Relaxed structures from a DFT study of one K atom on free-standing pristine monolayer 1T-HfS2

They can include metastable forms and reference structures, such as a clean host or a free molecule. Learned potentials proposed many of the starting structures, and made any amorphous part.

A slab (Hf16KS32, net moment 1 μB), relaxed in r2SCAN+rVV10:
49
Lattice="14.5334 0 0 -7.2667 12.5863 0 0 0 17" pbc="T T F"
S 0.925 2.628 5.928
S 4.546 8.898 5.93
S 8.176 8.898 5.948
S -4.528 12.07 5.943
S 2.707 12.073 5.947
S 6.363 12.061 5.925
S 4.56 2.632 5.976
S 8.161 2.631 5.962
S 11.791 2.633 5.95
S 6.359 5.75 5.974
S -0.909 5.768 5.968
S 2.734 5.764 5.977
S 9.984 5.764 5.98
S -2.727 8.916 5.956
S 0.909 8.917 5.97
S -0.907 12.072 5.979
Hf -0.908 1.597 7.319
Hf -6.344 11.002 7.324
Hf 4.52 11.004 7.318
Hf 2.747 1.589 7.378
Hf 6.356 1.574 7.431
Hf 9.961 1.591 7.384
Hf -2.729 4.729 7.402
Hf 0.909 4.729 7.402
Hf 4.537 4.72 7.427
Hf 8.174 4.722 7.431
Hf 6.354 7.836 7.38
Hf -4.539 7.863 7.404
Hf -0.912 7.868 7.4
Hf 2.719 7.863 7.401
Hf -2.721 11.015 7.401
Hf 0.897 11.01 7.403
S 0.899 0.523 8.809
S 8.184 0.522 8.85
S 11.815 0.519 8.822
S -0.912 3.647 8.824
S 2.714 3.663 8.85
S -2.728 6.817 8.846
S 4.542 6.829 8.848
S -4.567 9.978 8.826
S -0.911 9.966 8.848
S 2.743 9.978 8.824
S 6.354 9.973 8.812
S 4.524 0.523 8.862
S 6.353 3.672 8.866
S 9.998 3.663 8.853
S 0.907 6.818 8.857
S 8.166 6.831 8.863
K 6.361 12.062 11.075

A slab (Hf16KS32, net moment 1 μB), relaxed in r2SCAN+rVV10:
49
Lattice="14.5334 0 0 -7.2667 12.5863 0 0 0 17" pbc="T T F"
S 0.932 2.638 5.889
S 8.156 2.639 5.95
S 11.773 2.641 5.907
S -0.916 5.772 5.946
S 2.743 5.774 5.949
S 9.966 5.774 5.948
S -2.736 8.912 5.947
S 4.545 8.894 5.949
S 6.354 12.031 5.89
S -4.547 12.064 5.945
S -0.913 12.071 5.948
S 2.718 12.066 5.947
S 4.553 2.642 5.962
S 6.353 5.771 5.988
S 0.909 8.914 5.959
S 8.162 8.894 5.962
Hf -0.908 1.576 7.218
Hf 2.747 1.58 7.354
Hf 6.36 1.575 7.405
Hf 9.965 1.581 7.361
Hf 0.925 4.742 7.352
Hf 4.547 4.723 7.423
Hf 8.167 4.726 7.421
Hf 11.787 4.738 7.358
Hf -4.541 7.868 7.404
Hf -0.912 7.872 7.382
Hf 2.723 7.87 7.403
Hf 6.356 7.857 7.424
Hf -2.721 11.012 7.382
Hf 0.902 11.011 7.381
Hf 4.534 10.991 7.353
Hf 8.179 10.987 7.353
S 0.883 0.539 8.778
S 4.525 0.526 8.834
S 8.19 0.523 8.826
S 11.836 0.539 8.79
S -0.909 3.639 8.788
S 2.703 3.658 8.823
S 10.014 3.659 8.827
S -2.717 6.805 8.825
S 0.902 6.803 8.834
S -4.552 9.977 8.834
S -0.907 9.963 8.825
S 2.734 9.976 8.834
S 6.36 9.989 8.823
S 6.357 3.664 8.867
S 4.536 6.82 8.856
S 8.18 6.821 8.867
K -0.901 1.573 11.111

A slab (Hf16KS32, net moment 1 μB), relaxed in r2SCAN+rVV10:
49
Lattice="14.5334 0 0 -7.2667 12.5863 0 0 0 17" pbc="T T F"
S 4.522 2.649 5.931
S -2.763 8.922 5.949
S 8.141 8.919 5.931
S -4.574 12.08 5.927
S 0.852 2.655 5.95
S 8.154 2.654 5.978
S 11.757 2.652 5.964
S -0.954 5.785 5.983
S 2.686 5.789 5.972
S 6.33 5.785 5.98
S 9.953 5.77 5.978
S 0.869 8.938 5.96
S 4.504 8.939 5.972
S -0.933 12.091 5.95
S 2.688 12.092 5.983
S 6.301 12.094 5.951
Hf 2.686 1.618 7.318
Hf -2.746 11.025 7.332
Hf 8.117 11.025 7.319
Hf 6.345 1.611 7.382
Hf 9.952 1.595 7.433
Hf 13.558 1.612 7.387
Hf 4.505 4.75 7.403
Hf 8.135 4.743 7.433
Hf 11.77 4.744 7.433
Hf 0.868 4.751 7.408
Hf -0.943 7.884 7.405
Hf 2.685 7.889 7.403
Hf 6.315 7.884 7.403
Hf 9.953 7.859 7.382
Hf 0.876 11.035 7.405
Hf 4.494 11.032 7.408
S 0.878 0.542 8.823
S 4.493 0.546 8.814
S 2.685 3.669 8.826
S -4.584 9.995 8.814
S -0.97 10 8.83
S 6.34 10 8.826
S 8.121 0.546 8.866
S 11.78 0.545 8.854
S -0.94 3.685 8.853
S 6.309 3.686 8.851
S 9.95 3.695 8.869
S 0.868 6.84 8.851
S 4.503 6.84 8.86
S -2.771 6.854 8.866
S 8.138 6.853 8.852
S 2.685 9.989 8.85
K -4.579 12.083 11.073
